Relaxed structures: F-43m GaSb(110) on R3m GeTe(11-20)

1 cell of GaSb(110) on 1 of GeTe(11-20), with [1-10] along [1-10-1]; the film is strained by +1.6% and −3.3% in the plane and +0.8% along its normal. The learned potential PET-MAD placed the film on the substrate, for up to three pairs of terminations. DFT then relaxed up to 6 Å on each side of the interface, with the rest of the substrate held and the rest of the film rigid, and the same atoms of each slab alone.

The strained slab of F-43m GaSb(110) alone (11 Ga and 11 Sb atoms), relaxed in r2SCAN+rVV10:
22
Lattice="4.3195 0 0 0.281 6.0019 0 0 0 35.84" pbc="T T F"
Sb 1.667 5.498 6.749
Ga 3.812 4.227 7.528
Ga 1.534 0.73 9.112
Sb 3.722 2.26 9.243
Ga 3.835 3.77 11.406
Sb 1.702 5.291 11.366
Ga 1.525 0.758 13.566
Sb 3.715 2.269 13.566
Ga 3.825 3.759 15.743
Sb 1.695 5.27 15.743
Ga 1.525 0.758 17.921
Sb 3.715 2.269 17.921
Ga 3.825 3.759 20.099
Sb 1.695 5.27 20.098
Ga 1.525 0.758 22.276
Sb 3.715 2.269 22.276
Ga 3.831 3.772 24.435
Sb 1.699 5.291 24.473
Sb 3.719 2.256 26.592
Ga 1.53 0.726 26.728
Ga 3.823 4.222 28.309
Sb 1.676 5.494 29.091
